Relaxed surfaces of Er3Ni7B2 (P63/mmc)

Miller indices refer to the conventional cell with roughly a = 5.0 Å, c = 14.2 Å. A slab's termination, or an adsorbate's site, needn't be the most stable one. Unless it was free, the lattice is the bulk crystal's, which may come from another functional.

A (0001) slab with C added as an adsorbate (8 B, 1 C, 12 Er and 28 Ni atoms), relaxed in RPBE with the first 39 atoms held:
49
Lattice="5.1032 0 0 0 8.8389 0 0 0 29.6885" pbc="T T F"
Ni 0 0.031 6.562
Er 2.552 7.737 6.743
Er 0 2.677 6.831
Ni 2.552 2.95 8.543
Ni 1.276 5.144 8.529
Ni 3.827 5.144 8.529
Ni 0 7.367 8.541
Ni 1.271 0.745 8.58
Ni 3.832 0.745 8.58
B 2.552 4.425 9.94
Er 2.552 7.335 9.916
B 2.552 1.489 9.999
Er 0 2.975 9.959
B 0 5.882 9.965
B 0 8.826 10.002
Ni 1.272 0.732 11.442
Ni 3.831 0.732 11.442
Ni 2.552 2.968 11.448
Ni 1.287 5.153 11.441
Ni 3.817 5.153 11.441
Ni 0 7.363 11.436
Er 0 2.934 13.097
Er 2.552 7.378 13.085
Ni 2.552 4.421 13.598
Ni 0 8.838 13.59
Er 2.552 1.485 14.091
Er 0 5.881 14.104
Ni 0 1.451 15.74
Ni 1.28 3.688 15.746
Ni 3.823 3.688 15.746
Ni 1.265 8.106 15.748
Ni 3.838 8.106 15.748
Ni 2.552 5.896 15.753
Er 2.552 1.444 17.23
B 0 2.931 17.19
B 2.552 4.432 17.187
B 2.552 7.377 17.224
B 0 8.834 17.248
Er 0 5.923 17.273
Ni 1.287 3.657 18.628
Ni 3.816 3.68 18.631
Ni 1.263 8.111 18.642
Ni 5.092 1.431 18.73
Ni 2.556 5.896 18.651
Ni 3.844 8.145 18.784
C 0.093 8.814 20.116
Er 2.209 1.285 20.45
Er 0.067 6.256 20.503
Ni 2.503 4.471 20.619

A (0001) slab with C added as an adsorbate (8 B, 1 C, 12 Er and 28 Ni atoms), relaxed in RPBE with the first 39 atoms held:
49
Lattice="5.1032 0 0 0 8.8389 0 0 0 29.6885" pbc="T T F"
Ni 0 0.031 6.562
Er 2.552 7.737 6.743
Er 0 2.677 6.831
Ni 2.552 2.95 8.543
Ni 1.276 5.144 8.529
Ni 3.827 5.144 8.529
Ni 0 7.367 8.541
Ni 1.271 0.745 8.58
Ni 3.832 0.745 8.58
B 2.552 4.425 9.94
Er 2.552 7.335 9.916
B 2.552 1.489 9.999
Er 0 2.975 9.959
B 0 5.882 9.965
B 0 8.826 10.002
Ni 1.272 0.732 11.442
Ni 3.831 0.732 11.442
Ni 2.552 2.968 11.448
Ni 1.287 5.153 11.441
Ni 3.817 5.153 11.441
Ni 0 7.363 11.436
Er 0 2.934 13.097
Er 2.552 7.378 13.085
Ni 2.552 4.421 13.598
Ni 0 8.838 13.59
Er 2.552 1.485 14.091
Er 0 5.881 14.104
Ni 0 1.451 15.74
Ni 1.28 3.688 15.746
Ni 3.823 3.688 15.746
Ni 1.265 8.106 15.748
Ni 3.838 8.106 15.748
Ni 2.552 5.896 15.753
Er 2.552 1.444 17.23
B 0 2.931 17.19
B 2.552 4.432 17.187
B 2.552 7.377 17.224
B 0 8.834 17.248
Er 0 5.923 17.273
Ni 1.288 3.66 18.628
Ni 3.815 3.66 18.628
Ni 2.552 5.893 18.654
Ni 1.262 8.125 18.71
Ni 3.841 8.125 18.71
Ni 0 1.426 18.761
C 0 8.828 20.121
Er 2.552 1.245 20.424
Er 0 6.259 20.502
Ni 2.552 4.453 20.618

A (0001) slab with C added as an adsorbate (8 B, 1 C, 12 Er and 28 Ni atoms), relaxed in RPBE with the first 39 atoms held:
49
Lattice="5.1032 0 0 0 8.8389 0 0 0 29.6885" pbc="T T F"
Ni 0 0.031 6.562
Er 2.552 7.737 6.743
Er 0 2.677 6.831
Ni 2.552 2.95 8.543
Ni 1.276 5.144 8.529
Ni 3.827 5.144 8.529
Ni 0 7.367 8.541
Ni 1.271 0.745 8.58
Ni 3.832 0.745 8.58
B 2.552 4.425 9.94
Er 2.552 7.335 9.916
B 2.552 1.489 9.999
Er 0 2.975 9.959
B 0 5.882 9.965
B 0 8.826 10.002
Ni 1.272 0.732 11.442
Ni 3.831 0.732 11.442
Ni 2.552 2.968 11.448
Ni 1.287 5.153 11.441
Ni 3.817 5.153 11.441
Ni 0 7.363 11.436
Er 0 2.934 13.097
Er 2.552 7.378 13.085
Ni 2.552 4.421 13.598
Ni 0 8.838 13.59
Er 2.552 1.485 14.091
Er 0 5.881 14.104
Ni 0 1.451 15.74
Ni 1.28 3.688 15.746
Ni 3.823 3.688 15.746
Ni 1.265 8.106 15.748
Ni 3.838 8.106 15.748
Ni 2.552 5.896 15.753
Er 2.552 1.444 17.23
B 0 2.931 17.19
B 2.552 4.432 17.187
B 2.552 7.377 17.224
B 0 8.834 17.248
Er 0 5.923 17.273
Ni 2.521 5.933 18.521
Ni 3.831 3.655 18.59
Ni 1.28 8.154 18.644
Ni 5.099 1.461 18.656
Ni 1.309 3.698 18.669
Ni 3.843 7.962 18.916
C 3.353 6.533 20.14
Er 2.63 1.849 20.35
Ni 3.072 4.783 20.608
Er 0.62 5.984 20.578

A (0001) slab (8 B, 12 Er and 28 Ni atoms), relaxed in RPBE with the first 39 atoms held:
48
Lattice="5.1032 0 0 0 8.8389 0 0 0 29.6885" pbc="T T F"
Ni 0 0.031 6.562
Er 2.552 7.737 6.743
Er 0 2.677 6.831
Ni 2.552 2.95 8.543
Ni 1.276 5.144 8.529
Ni 3.827 5.144 8.529
Ni 0 7.367 8.541
Ni 1.271 0.745 8.58
Ni 3.832 0.745 8.58
B 2.552 4.425 9.94
Er 2.552 7.335 9.916
B 2.552 1.489 9.999
Er 0 2.975 9.959
B 0 5.882 9.965
B 0 8.826 10.002
Ni 1.272 0.732 11.442
Ni 3.831 0.732 11.442
Ni 2.552 2.968 11.448
Ni 1.287 5.153 11.441
Ni 3.817 5.153 11.441
Ni 0 7.363 11.436
Er 0 2.934 13.097
Er 2.552 7.378 13.085
Ni 2.552 4.421 13.598
Ni 0 8.838 13.59
Er 2.552 1.485 14.091
Er 0 5.881 14.104
Ni 0 1.451 15.74
Ni 1.28 3.688 15.746
Ni 3.823 3.688 15.746
Ni 1.265 8.106 15.748
Ni 3.838 8.106 15.748
Ni 2.552 5.896 15.753
Er 2.552 1.444 17.23
B 0 2.931 17.19
B 2.552 4.432 17.187
B 2.552 7.377 17.224
B 0 8.834 17.248
Er 0 5.923 17.273
Ni 0 1.468 18.644
Ni 1.28 3.675 18.608
Ni 3.823 3.675 18.609
Ni 2.551 5.891 18.648
Ni 1.274 8.112 18.661
Ni 3.828 8.113 18.661
Er 2.552 1.746 20.355
Er 5.098 5.52 20.444
Ni 2.548 4.39 20.626
